Relaxed structures from a DFT study of interstitial H inside the layer in free-standing monolayer 2H-WSe2

They can include metastable forms and reference structures, such as a clean host or a free molecule. Learned potentials proposed many of the starting structures, and made any amorphous part.

A slab (HSe72W36, charge -1), relaxed in HSE06:
109
Lattice="19.7233 0 0 -9.8616 17.0809 0 0 0 19" pbc="T T F"
Se 6.468 13.222 7.666
Se 0.016 1.898 7.821
Se 3.321 1.931 7.839
Se 6.6 1.912 7.837
Se 9.88 1.902 7.84
Se 13.167 1.88 7.846
Se 16.451 1.862 7.837
Se -1.645 4.727 7.845
Se 1.646 4.743 7.839
Se 11.513 4.749 7.839
Se 14.796 4.734 7.84
Se 4.943 4.762 7.839
Se 8.231 4.758 7.84
Se -3.296 7.586 7.839
Se -0.012 7.582 7.84
Se 3.274 7.586 7.836
Se 6.572 7.6 7.834
Se 9.855 7.615 7.846
Se 13.142 7.599 7.84
Se -4.947 10.446 7.845
Se -1.658 10.432 7.84
Se 1.621 10.425 7.832
Se 8.195 10.464 7.841
Se 11.482 10.469 7.837
Se -6.565 13.298 7.821
Se -3.287 13.287 7.839
Se -0.011 13.275 7.836
Se -4.885 16.143 7.839
Se -1.622 16.133 7.839
Se 1.65 16.124 7.834
Se 4.941 16.098 7.84
Se -8.112 16.193 7.796
Se 4.911 10.428 7.854
Se 3.269 13.273 7.855
Se 9.823 13.348 7.891
Se 8.254 16.068 7.89
W 0.11 0.027 9.5
W 3.351 0.036 9.5
W 6.608 0.014 9.5
W 9.879 0.001 9.5
W 1.653 2.849 9.5
W 11.521 2.848 9.5
W 14.812 2.833 9.5
W 18.093 2.819 9.5
W 4.96 2.868 9.5
W 8.237 2.857 9.5
W -0.001 5.685 9.5
W 3.286 5.695 9.5
W 6.584 5.708 9.5
W 9.871 5.706 9.5
W 13.152 5.695 9.5
W 16.433 5.687 9.5
W -1.656 8.533 9.5
W 1.628 8.534 9.5
W 4.918 8.517 9.5
W 14.785 8.541 9.5
W 8.195 8.555 9.5
W 11.504 8.564 9.5
W -3.295 11.39 9.5
W -0.013 11.377 9.5
W 3.249 11.365 9.5
W 9.845 11.407 9.5
W 13.132 11.413 9.5
W 6.532 11.467 9.5
W 7.907 14.057 9.5
W -4.924 14.241 9.5
W -1.643 14.232 9.5
W 1.617 14.234 9.5
W 4.981 14.156 9.5
W -8.139 14.315 9.5
H 10.033 15.278 9.499
W 3.289 17.053 9.5
W 6.585 17.056 9.5
Se 4.911 10.428 11.146
Se 3.269 13.273 11.145
Se 9.823 13.348 11.109
Se 8.254 16.068 11.11
Se 0.016 1.898 11.179
Se 3.321 1.931 11.162
Se 6.6 1.912 11.163
Se 9.88 1.902 11.16
Se 13.167 1.88 11.154
Se 16.451 1.862 11.163
Se -1.645 4.726 11.155
Se 1.646 4.743 11.162
Se 11.513 4.749 11.161
Se 14.796 4.734 11.16
Se 4.943 4.762 11.161
Se 8.231 4.758 11.16
Se -3.296 7.586 11.161
Se -0.012 7.582 11.161
Se 3.274 7.586 11.164
Se 6.572 7.6 11.167
Se 9.855 7.615 11.154
Se 13.142 7.599 11.16
Se -4.947 10.446 11.155
Se -1.658 10.432 11.161
Se 1.621 10.425 11.169
Se 8.195 10.464 11.159
Se 11.482 10.469 11.163
Se -6.565 13.298 11.179
Se -3.287 13.287 11.162
Se -0.011 13.275 11.164
Se -4.885 16.143 11.162
Se -1.622 16.133 11.161
Se 1.65 16.124 11.167
Se 4.941 16.098 11.16
Se -8.112 16.193 11.204
Se 6.468 13.222 11.334

A slab (HSe72W36, charge -2, net moment 1 μB), relaxed in r2SCAN+rVV10:
109
Lattice="19.7951 0 0 -9.8975 17.143 0 0 0 19" pbc="T T F"
Se 6.53 13.291 7.602
Se 0.007 1.905 7.813
Se 3.318 1.925 7.839
Se 6.613 1.911 7.835
Se 9.906 1.904 7.838
Se 13.208 1.89 7.836
Se 16.503 1.869 7.838
Se -1.653 4.744 7.844
Se 1.648 4.759 7.839
Se 4.95 4.77 7.839
Se 8.253 4.766 7.839
Se 11.549 4.761 7.841
Se 14.849 4.751 7.841
Se -3.305 7.613 7.834
Se -0.008 7.613 7.839
Se 3.287 7.616 7.827
Se 6.594 7.615 7.831
Se 9.892 7.633 7.837
Se 13.19 7.623 7.841
Se -4.964 10.479 7.844
Se -1.657 10.469 7.839
Se 1.644 10.471 7.833
Se 8.222 10.482 7.837
Se 11.522 10.496 7.838
Se -6.592 13.335 7.813
Se -3.3 13.33 7.838
Se -0.007 13.321 7.826
Se -8.174 16.231 7.807
Se -4.92 16.193 7.839
Se -1.64 16.184 7.838
Se 1.646 16.186 7.83
Se 4.943 16.161 7.836
Se 4.965 10.478 7.872
Se 3.311 13.344 7.872
Se 9.851 13.371 7.874
Se 8.26 16.128 7.873
W 0.05 0.04 9.5
W 3.345 0.024 9.501
W 6.619 0.008 9.501
W 11.56 2.848 9.501
W 14.856 2.839 9.5
W 18.159 2.827 9.501
W 1.646 2.854 9.501
W 4.968 2.867 9.501
W 8.256 2.86 9.501
W -0.001 5.707 9.501
W 3.292 5.722 9.501
W 6.602 5.718 9.501
W 9.899 5.726 9.501
W 13.198 5.713 9.501
W 16.493 5.713 9.501
W 4.938 8.527 9.501
W -1.661 8.562 9.501
W 1.645 8.566 9.501
W 8.229 8.556 9.501
W 11.539 8.585 9.501
W 14.846 8.566 9.501
W -3.304 11.427 9.501
W -0.005 11.424 9.501
W 3.281 11.416 9.5
W 9.871 11.432 9.5
W 13.179 11.452 9.501
W 6.608 11.586 9.5
W 7.936 14.103 9.5
W 5.093 14.212 9.5
W -8.186 14.305 9.5
W -4.951 14.28 9.501
W -1.645 14.272 9.501
W 1.607 14.295 9.5
H 10.082 15.342 9.5
W 0.007 17.141 9.501
W 3.278 17.131 9.5
W 6.59 17.114 9.5
Se 4.965 10.478 11.129
Se 3.311 13.344 11.128
Se 9.851 13.371 11.127
Se 8.259 16.128 11.127
Se 0.006 1.905 11.189
Se 3.318 1.925 11.163
Se 6.613 1.911 11.168
Se 9.906 1.904 11.163
Se 13.208 1.889 11.165
Se 16.503 1.869 11.163
Se -1.653 4.744 11.158
Se 1.648 4.759 11.164
Se 4.95 4.77 11.164
Se 8.254 4.766 11.164
Se 11.549 4.76 11.16
Se 14.849 4.75 11.161
Se -3.305 7.613 11.168
Se -0.008 7.613 11.163
Se 3.287 7.616 11.175
Se 6.594 7.615 11.171
Se 9.892 7.633 11.165
Se 13.19 7.623 11.161
Se -4.964 10.479 11.158
Se -1.656 10.469 11.163
Se 1.644 10.471 11.169
Se 8.222 10.483 11.164
Se 11.522 10.496 11.164
Se -6.592 13.335 11.189
Se -3.3 13.33 11.163
Se -0.007 13.321 11.175
Se -8.174 16.231 11.194
Se -4.92 16.193 11.163
Se -1.639 16.184 11.163
Se 1.646 16.186 11.171
Se 4.943 16.161 11.164
Se 6.53 13.291 11.398

A slab (HSe72W36, charge -2, net moment 1 μB), relaxed in HSE06:
109
Lattice="19.7233 0 0 -9.8616 17.0809 0 0 0 19" pbc="T T F"
Se 6.509 13.22 7.666
Se 3.291 1.913 7.842
Se 6.577 1.9 7.842
Se 9.867 1.897 7.841
Se 13.163 1.882 7.846
Se 16.446 1.878 7.841
Se 0.005 1.968 7.771
Se -1.649 4.749 7.846
Se 8.221 4.748 7.841
Se 11.508 4.742 7.841
Se 14.795 4.74 7.84
Se 1.646 4.76 7.843
Se 4.932 4.753 7.839
Se -3.289 7.593 7.836
Se -0.005 7.597 7.838
Se 3.28 7.597 7.837
Se 6.569 7.592 7.834
Se 9.856 7.601 7.846
Se 13.147 7.592 7.84
Se -4.933 10.434 7.844
Se -1.647 10.437 7.839
Se 1.634 10.438 7.833
Se 8.201 10.446 7.841
Se 11.497 10.449 7.841
Se -6.53 13.26 7.778
Se -3.281 13.284 7.842
Se -0.005 13.278 7.831
Se -4.923 16.131 7.842
Se -1.639 16.129 7.84
Se 1.644 16.128 7.837
Se 4.941 16.112 7.834
Se 4.921 10.437 7.852
Se 3.299 13.295 7.87
Se 9.819 13.306 7.885
Se 8.26 16.096 7.893
Se -8.199 16.153 7.853
W 3.314 0.02 9.5
W 0.016 0.182 9.5
W -1.619 2.844 9.5
W 8.222 2.849 9.5
W 11.514 2.842 9.5
W 14.805 2.842 9.5
W 1.627 2.861 9.5
W 4.935 2.86 9.5
W -3.293 5.702 9.5
W -0.003 5.706 9.5
W 3.29 5.706 9.5
W 6.575 5.698 9.5
W 9.864 5.695 9.5
W 13.15 5.692 9.5
W -1.649 8.541 9.5
W 1.636 8.546 9.5
W 4.925 8.527 9.5
W 8.197 8.541 9.5
W 11.508 8.548 9.5
W 14.794 8.535 9.5
W -6.57 11.402 9.5
W -3.287 11.385 9.5
W -0.003 11.385 9.5
W 3.265 11.375 9.5
W 9.848 11.375 9.5
W 6.552 11.455 9.5
W 7.932 14.099 9.5
W -8.09 14.174 9.5
W -4.932 14.219 9.5
W -1.637 14.228 9.5
W 1.613 14.239 9.5
W 5.042 14.173 9.5
H 10.186 15.031 9.5
W -3.278 17.079 9.5
W 0.004 17.079 9.5
W 3.282 17.061 9.5
W 6.581 17.066 9.5
Se 4.921 10.437 11.148
Se 3.299 13.295 11.13
Se 9.819 13.306 11.115
Se 8.26 16.096 11.107
Se -8.199 16.153 11.147
Se 3.291 1.913 11.158
Se 6.577 1.9 11.158
Se 9.867 1.897 11.159
Se 13.163 1.882 11.154
Se 16.446 1.878 11.159
Se 0.005 1.968 11.229
Se -1.649 4.749 11.154
Se 8.221 4.748 11.159
Se 11.508 4.741 11.159
Se 14.795 4.74 11.16
Se 1.646 4.76 11.157
Se 4.932 4.753 11.161
Se -3.289 7.593 11.164
Se -0.005 7.597 11.162
Se 3.28 7.597 11.163
Se 6.569 7.592 11.166
Se 9.856 7.601 11.154
Se 13.147 7.592 11.16
Se -4.933 10.434 11.156
Se -1.647 10.438 11.161
Se 1.634 10.438 11.167
Se 8.201 10.446 11.159
Se 11.497 10.449 11.159
Se -6.53 13.26 11.222
Se -3.281 13.284 11.158
Se -0.005 13.278 11.169
Se -4.923 16.131 11.158
Se -1.639 16.129 11.16
Se 1.644 16.128 11.163
Se 4.941 16.112 11.166
Se 6.509 13.22 11.334

A slab (HSe72W36, charge +1), relaxed in HSE06:
109
Lattice="19.7233 0 0 -9.8616 17.0809 0 0 0 19" pbc="T T F"
Se 0.003 1.903 7.831
Se 3.296 1.906 7.836
Se 6.581 1.901 7.837
Se 9.865 1.9 7.838
Se 13.149 1.9 7.839
Se 16.433 1.905 7.837
Se -1.642 4.745 7.839
Se 1.647 4.745 7.837
Se 4.936 4.748 7.836
Se 8.222 4.746 7.837
Se 11.507 4.745 7.837
Se 14.793 4.747 7.837
Se -3.286 7.592 7.838
Se 0.001 7.592 7.837
Se 3.289 7.593 7.837
Se 6.576 7.591 7.836
Se 9.864 7.59 7.838
Se 13.151 7.59 7.837
Se -4.929 10.439 7.839
Se -1.642 10.439 7.838
Se 1.645 10.439 7.838
Se 4.933 10.439 7.839
Se 8.217 10.432 7.837
Se 11.511 10.432 7.837
Se -6.568 13.284 7.831
Se -3.285 13.287 7.839
Se 0.002 13.286 7.839
Se 3.289 13.287 7.84
Se 6.572 13.284 7.831
Se 9.864 13.257 7.824
Se -8.188 16.149 7.823
Se -4.919 16.135 7.836
Se -1.638 16.134 7.837
Se 1.644 16.133 7.838
Se 4.925 16.134 7.838
Se 8.195 16.148 7.824
W 0.004 0.019 9.5
W 3.306 0.01 9.5
W 6.582 0.003 9.5
W 9.865 0.002 9.501
W 13.147 0.001 9.502
W 16.425 0.009 9.501
W -1.64 2.843 9.5
W 1.646 2.844 9.499
W 8.222 2.849 9.5
W 11.507 2.849 9.501
W 4.937 2.852 9.499
W 14.793 2.85 9.501
W -3.287 5.693 9.5
W 0.002 5.693 9.499
W 3.291 5.693 9.499
W 6.578 5.695 9.499
W 9.865 5.694 9.5
W 13.15 5.694 9.5
W -4.931 8.54 9.5
W -1.643 8.541 9.5
W 1.645 8.541 9.5
W 4.935 8.54 9.5
W 8.218 8.538 9.5
W 11.509 8.538 9.5
W -6.575 11.391 9.5
W -3.286 11.389 9.5
W 0.002 11.388 9.5
W 3.289 11.388 9.501
W 6.58 11.391 9.501
W 9.864 11.372 9.5
W -8.199 14.227 9.5
W -4.932 14.237 9.5
W -1.641 14.237 9.501
W 1.645 14.237 9.501
W 4.937 14.236 9.501
W 8.204 14.226 9.501
H 9.862 15.183 9.501
Se 0.003 1.904 11.169
Se 3.296 1.907 11.163
Se 6.58 1.901 11.162
Se 9.864 1.9 11.163
Se 13.149 1.9 11.164
Se 16.434 1.906 11.165
Se -1.642 4.745 11.161
Se 1.647 4.746 11.16
Se 4.935 4.748 11.162
Se 8.221 4.746 11.163
Se 11.507 4.746 11.164
Se 14.793 4.747 11.164
Se -3.286 7.592 11.162
Se 0.002 7.592 11.162
Se 3.289 7.592 11.161
Se 6.576 7.59 11.163
Se 9.864 7.59 11.162
Se 13.151 7.59 11.164
Se -4.929 10.439 11.161
Se -1.642 10.439 11.162
Se 1.645 10.439 11.163
Se 4.933 10.438 11.161
Se 8.217 10.432 11.164
Se 11.511 10.432 11.164
Se -6.568 13.284 11.169
Se -3.285 13.287 11.162
Se 0.002 13.286 11.163
Se 3.289 13.286 11.162
Se 6.573 13.283 11.171
Se 9.865 13.257 11.177
Se -8.187 16.149 11.177
Se -4.919 16.135 11.163
Se -1.638 16.134 11.164
Se 1.644 16.133 11.165
Se 4.926 16.134 11.165
Se 8.195 16.148 11.177

A slab (HSe72W36, net moment 1 μB), relaxed in HSE06:
109
Lattice="19.7233 0 0 -9.8616 17.0809 0 0 0 19" pbc="T T F"
Se 3.276 1.907 7.84
Se 6.567 1.893 7.84
Se 9.864 1.89 7.837
Se 13.161 1.892 7.841
Se 16.452 1.907 7.84
Se 0.002 2 7.765
Se 4.929 4.744 7.834
Se 8.218 4.732 7.836
Se 11.51 4.732 7.836
Se 14.799 4.744 7.835
Se -1.646 4.775 7.84
Se 1.65 4.775 7.839
Se -3.286 7.604 7.835
Se 0.002 7.612 7.834
Se 3.29 7.604 7.835
Se 6.571 7.577 7.835
Se 9.864 7.57 7.835
Se 13.156 7.577 7.836
Se -4.931 10.437 7.837
Se -1.644 10.45 7.837
Se 1.647 10.45 7.837
Se 4.935 10.437 7.837
Se 8.21 10.403 7.836
Se 11.517 10.403 7.836
Se 9.864 13.185 7.802
Se -6.578 13.274 7.824
Se -3.295 13.291 7.842
Se 0.002 13.292 7.837
Se 3.299 13.29 7.842
Se 6.582 13.273 7.824
Se -4.949 16.133 7.839
Se -1.647 16.132 7.838
Se 1.652 16.132 7.838
Se 4.953 16.132 7.839
Se -8.247 16.135 7.864
Se 8.252 16.134 7.865
W 3.283 0.012 9.5
W 16.445 0.012 9.5
W 0.002 0.226 9.501
W 8.218 2.837 9.498
W 11.51 2.837 9.498
W -1.621 2.875 9.5
W 1.626 2.876 9.499
W 4.923 2.851 9.499
W 14.806 2.851 9.499
W -3.292 5.711 9.499
W 0.002 5.722 9.499
W 3.296 5.711 9.498
W 6.574 5.683 9.498
W 9.864 5.678 9.498
W 13.154 5.683 9.498
W -4.931 8.54 9.498
W 4.935 8.54 9.498
W 8.217 8.513 9.498
W 11.511 8.513 9.498
W -1.642 8.554 9.498
W 1.646 8.554 9.498
W 9.863 11.328 9.499
W -3.291 11.39 9.499
W 0.002 11.397 9.499
W 3.294 11.39 9.499
W 6.579 11.38 9.499
W 13.147 11.381 9.499
W -4.951 14.232 9.5
W -1.645 14.238 9.499
W 1.649 14.238 9.499
W 4.955 14.231 9.5
W 8.239 14.15 9.5
W 11.488 14.151 9.5
H 9.863 15.025 9.5
W -3.296 17.074 9.499
W 0.002 17.077 9.499
W 3.3 17.074 9.5
Se -8.247 16.135 11.137
Se 8.252 16.134 11.137
Se 3.277 1.908 11.159
Se 6.568 1.894 11.157
Se 9.864 1.891 11.161
Se 13.16 1.893 11.157
Se 16.452 1.907 11.159
Se 0.003 2.001 11.235
Se 4.929 4.745 11.162
Se 8.218 4.732 11.159
Se 11.51 4.732 11.16
Se 14.799 4.745 11.162
Se -1.646 4.776 11.158
Se 1.65 4.776 11.158
Se -3.286 7.604 11.162
Se 0.002 7.612 11.163
Se 3.29 7.604 11.161
Se 6.571 7.577 11.161
Se 9.864 7.569 11.161
Se 13.156 7.577 11.161
Se -4.931 10.437 11.161
Se -1.643 10.449 11.161
Se 1.647 10.449 11.161
Se 4.935 10.436 11.161
Se 8.21 10.402 11.162
Se 11.517 10.402 11.162
Se 9.864 13.184 11.198
Se -6.578 13.273 11.175
Se -3.295 13.29 11.157
Se 0.002 13.292 11.161
Se 3.298 13.29 11.157
Se 6.581 13.272 11.176
Se -4.948 16.133 11.161
Se -1.647 16.133 11.161
Se 1.651 16.132 11.161
Se 4.953 16.132 11.161

A slab (HSe72W36, net moment 1 μB), relaxed in HSE06:
109
Lattice="19.7233 0 0 -9.8616 17.0809 0 0 0 19" pbc="T T F"
Se 0.012 1.899 7.823
Se 3.313 1.923 7.837
Se 6.592 1.908 7.837
Se 9.873 1.901 7.839
Se 13.157 1.891 7.842
Se 16.444 1.88 7.839
Se -1.644 4.733 7.843
Se 1.645 4.743 7.838
Se 11.511 4.747 7.839
Se 14.794 4.739 7.839
Se 4.94 4.756 7.838
Se 8.227 4.752 7.839
Se -3.294 7.587 7.839
Se -0.01 7.584 7.839
Se 3.276 7.584 7.837
Se 6.572 7.594 7.837
Se 9.86 7.601 7.842
Se 13.145 7.595 7.839
Se -4.941 10.443 7.843
Se -1.655 10.433 7.839
Se 1.625 10.427 7.836
Se 4.906 10.418 7.841
Se 8.202 10.444 7.841
Se 11.494 10.454 7.839
Se 6.485 13.233 7.766
Se -6.567 13.295 7.825
Se -3.288 13.287 7.839
Se -0.012 13.278 7.837
Se 3.258 13.273 7.841
Se -4.896 16.141 7.837
Se -1.629 16.134 7.838
Se 1.645 16.127 7.837
Se 4.928 16.115 7.84
Se -8.132 16.181 7.801
Se 9.844 13.31 7.863
Se 8.23 16.103 7.863
W 0.081 0.025 9.499
W 3.337 0.029 9.5
W 6.599 0.01 9.5
W 9.872 0.002 9.501
W -1.631 2.827 9.5
W 1.65 2.846 9.5
W 11.514 2.849 9.501
W 14.803 2.84 9.5
W 4.952 2.862 9.5
W 8.231 2.854 9.501
W -0.001 5.687 9.5
W 3.288 5.691 9.5
W 6.582 5.701 9.501
W 9.868 5.699 9.501
W 13.151 5.694 9.501
W 16.434 5.688 9.501
W -1.652 8.535 9.501
W 1.632 8.532 9.501
W 4.918 8.525 9.501
W 8.208 8.546 9.501
W 14.787 8.54 9.501
W 11.505 8.552 9.501
W -6.585 11.407 9.5
W -3.293 11.389 9.501
W -0.013 11.38 9.501
W 3.262 11.372 9.501
W 6.539 11.389 9.5
W 9.847 11.386 9.5
W 8.024 14.12 9.5
W -4.927 14.239 9.5
W -1.645 14.235 9.501
W 1.624 14.23 9.501
W 4.916 14.202 9.5
W -8.157 14.291 9.5
H 9.994 15.264 9.499
W 3.288 17.069 9.5
W 6.566 17.068 9.5
Se 9.844 13.31 11.136
Se 8.231 16.103 11.136
Se 0.012 1.898 11.176
Se 3.312 1.923 11.162
Se 6.592 1.908 11.164
Se 9.873 1.901 11.162
Se 13.157 1.891 11.159
Se 16.445 1.879 11.161
Se -1.644 4.733 11.158
Se 1.645 4.742 11.162
Se 11.511 4.747 11.163
Se 14.794 4.739 11.162
Se 4.94 4.755 11.163
Se 8.227 4.752 11.163
Se -3.294 7.587 11.162
Se -0.01 7.584 11.163
Se 3.276 7.584 11.164
Se 6.572 7.594 11.164
Se 9.86 7.601 11.159
Se 13.145 7.595 11.162
Se -4.941 10.443 11.158
Se -1.655 10.433 11.163
Se 1.625 10.427 11.165
Se 4.906 10.419 11.16
Se 8.203 10.444 11.16
Se 11.494 10.454 11.162
Se 6.486 13.234 11.234
Se -6.568 13.295 11.175
Se -3.288 13.287 11.162
Se -0.012 13.278 11.164
Se 3.258 13.273 11.16
Se -4.896 16.141 11.163
Se -1.629 16.134 11.163
Se 1.645 16.128 11.164
Se 4.929 16.115 11.16
Se -8.132 16.181 11.197

A slab (HSe72W36, charge -1, net moment 2 μB), relaxed in HSE06:
109
Lattice="19.7233 0 0 -9.8616 17.0809 0 0 0 19" pbc="T T F"
Se 3.29 1.913 7.841
Se 6.577 1.899 7.842
Se 9.869 1.896 7.84
Se 13.161 1.892 7.844
Se 16.451 1.893 7.841
Se 0.008 1.973 7.771
Se 8.222 4.743 7.84
Se 11.511 4.741 7.84
Se 14.798 4.742 7.839
Se -1.645 4.757 7.844
Se 1.649 4.763 7.842
Se 4.934 4.751 7.838
Se -3.286 7.596 7.837
Se -0.002 7.599 7.837
Se 3.283 7.595 7.836
Se 6.572 7.588 7.838
Se 9.863 7.59 7.842
Se 13.153 7.588 7.839
Se -4.929 10.435 7.842
Se -1.645 10.44 7.838
Se 1.637 10.438 7.837
Se 4.919 10.426 7.842
Se 8.207 10.43 7.841
Se 11.508 10.435 7.841
Se 6.514 13.242 7.771
Se -6.541 13.267 7.793
Se -3.283 13.287 7.842
Se -0.002 13.283 7.837
Se 3.277 13.282 7.844
Se 9.852 13.264 7.85
Se -4.925 16.133 7.841
Se -1.638 16.132 7.839
Se 1.649 16.13 7.839
Se 4.944 16.123 7.841
Se -8.203 16.153 7.85
Se 8.256 16.111 7.88
W 3.31 0.02 9.5
W 6.582 -0.002 9.5
W 9.868 -0.001 9.501
W 16.438 0 9.5
W 0.02 0.188 9.5
W 8.224 2.846 9.5
W 11.512 2.844 9.5
W 14.807 2.847 9.5
W -1.617 2.854 9.5
W 1.63 2.864 9.5
W 4.934 2.858 9.5
W -3.29 5.704 9.5
W 0.001 5.709 9.5
W 3.293 5.706 9.5
W 6.577 5.693 9.5
W 9.867 5.69 9.5
W 13.154 5.69 9.5
W -4.927 8.537 9.5
W -1.645 8.545 9.5
W 1.64 8.544 9.5
W 4.924 8.531 9.5
W 8.211 8.534 9.5
W 11.512 8.536 9.5
W -6.568 11.397 9.5
W -3.285 11.387 9.5
W -0.003 11.388 9.501
W 3.275 11.38 9.5
W 6.553 11.393 9.5
W 9.857 11.359 9.5
W 8.067 14.124 9.5
W -8.126 14.182 9.5
W -4.935 14.225 9.5
W -1.638 14.235 9.5
W 1.634 14.233 9.501
W 4.939 14.208 9.5
H 10.092 15.053 9.499
W 3.295 17.07 9.5
Se 9.852 13.263 11.149
Se 8.257 16.111 11.12
Se -8.203 16.153 11.15
Se 3.29 1.913 11.159
Se 6.577 1.899 11.159
Se 9.869 1.896 11.161
Se 13.161 1.892 11.157
Se 16.451 1.893 11.159
Se 0.008 1.973 11.229
Se 8.223 4.743 11.16
Se 11.511 4.741 11.161
Se 14.798 4.743 11.161
Se -1.645 4.757 11.157
Se 1.649 4.762 11.158
Se 4.934 4.751 11.162
Se -3.286 7.596 11.164
Se -0.002 7.599 11.164
Se 3.283 7.595 11.164
Se 6.572 7.588 11.162
Se 9.863 7.59 11.158
Se 13.153 7.588 11.161
Se -4.929 10.436 11.158
Se -1.645 10.44 11.163
Se 1.637 10.438 11.164
Se 4.919 10.426 11.158
Se 8.208 10.43 11.159
Se 11.508 10.435 11.159
Se 6.514 13.242 11.229
Se -6.542 13.267 11.207
Se -3.283 13.287 11.159
Se -0.002 13.283 11.164
Se 3.277 13.282 11.157
Se -4.926 16.133 11.159
Se -1.638 16.132 11.162
Se 1.649 16.13 11.162
Se 4.944 16.123 11.159

A slab (HSe72W36, charge -1, net moment 2 μB), relaxed in HSE06:
109
Lattice="19.7233 0 0 -9.8616 17.0809 0 0 0 19" pbc="T T F"
Se 0.011 1.934 7.791
Se 3.299 1.914 7.841
Se 6.583 1.903 7.841
Se 9.869 1.9 7.84
Se 13.158 1.893 7.843
Se 16.446 1.888 7.84
Se -1.644 4.742 7.845
Se 8.224 4.749 7.84
Se 11.51 4.747 7.84
Se 14.796 4.743 7.84
Se 1.647 4.75 7.841
Se 4.936 4.753 7.838
Se -3.288 7.591 7.837
Se -0.005 7.59 7.838
Se 3.279 7.589 7.836
Se 6.573 7.593 7.838
Se 9.862 7.6 7.843
Se 13.149 7.595 7.84
Se -4.934 10.44 7.845
Se -1.648 10.435 7.838
Se 1.632 10.431 7.837
Se 4.913 10.423 7.843
Se 8.208 10.444 7.842
Se 11.502 10.45 7.84
Se 6.493 13.238 7.761
Se -6.539 13.277 7.792
Se -3.281 13.285 7.84
Se -0.006 13.279 7.836
Se 3.266 13.277 7.843
Se -4.911 16.134 7.841
Se -1.634 16.132 7.838
Se 1.645 16.129 7.838
Se 4.932 16.12 7.842
Se -8.167 16.162 7.825
Se 9.846 13.309 7.871
Se 8.233 16.105 7.872
W 3.324 0.021 9.5
W 6.59 0.002 9.5
W 9.868 0.001 9.5
W 0.029 0.113 9.5
W -1.622 2.836 9.5
W 11.512 2.848 9.5
W 14.803 2.845 9.5
W 1.638 2.853 9.5
W 4.941 2.859 9.5
W 8.227 2.851 9.5
W -3.288 5.698 9.5
W 0.001 5.696 9.5
W 3.29 5.699 9.5
W 6.579 5.698 9.5
W 9.866 5.698 9.5
W 13.152 5.695 9.5
W -4.928 8.537 9.5
W -1.647 8.538 9.5
W 1.637 8.536 9.5
W 4.921 8.527 9.5
W 8.21 8.544 9.5
W 11.509 8.549 9.5
W -6.573 11.411 9.5
W -3.285 11.387 9.5
W -0.007 11.383 9.5
W 3.268 11.376 9.5
W 6.545 11.398 9.5
W 9.856 11.38 9.5
W 8.027 14.123 9.5
W -8.109 14.204 9.5
W -4.928 14.226 9.5
W -1.638 14.233 9.5
W 1.627 14.232 9.5
W 4.927 14.203 9.5
H 10.09 15.307 9.5
W 3.287 17.072 9.5
W 6.567 17.079 9.5
Se 9.846 13.309 11.129
Se 8.233 16.105 11.128
Se 0.011 1.934 11.209
Se 3.299 1.914 11.159
Se 6.583 1.903 11.16
Se 9.869 1.9 11.161
Se 13.158 1.893 11.157
Se 16.446 1.888 11.16
Se -1.644 4.741 11.156
Se 8.224 4.749 11.161
Se 11.51 4.747 11.16
Se 14.796 4.743 11.16
Se 1.647 4.75 11.16
Se 4.936 4.753 11.162
Se -3.288 7.591 11.163
Se -0.005 7.59 11.163
Se 3.279 7.589 11.164
Se 6.573 7.593 11.162
Se 9.862 7.601 11.157
Se 13.149 7.595 11.16
Se -4.934 10.44 11.156
Se -1.648 10.435 11.162
Se 1.632 10.431 11.164
Se 4.913 10.423 11.157
Se 8.208 10.444 11.158
Se 11.502 10.45 11.16
Se 6.493 13.238 11.239
Se -6.539 13.277 11.208
Se -3.281 13.285 11.16
Se -0.006 13.28 11.164
Se 3.266 13.277 11.157
Se -4.911 16.134 11.159
Se -1.634 16.132 11.162
Se 1.645 16.129 11.162
Se 4.932 16.12 11.158
Se -8.167 16.162 11.174
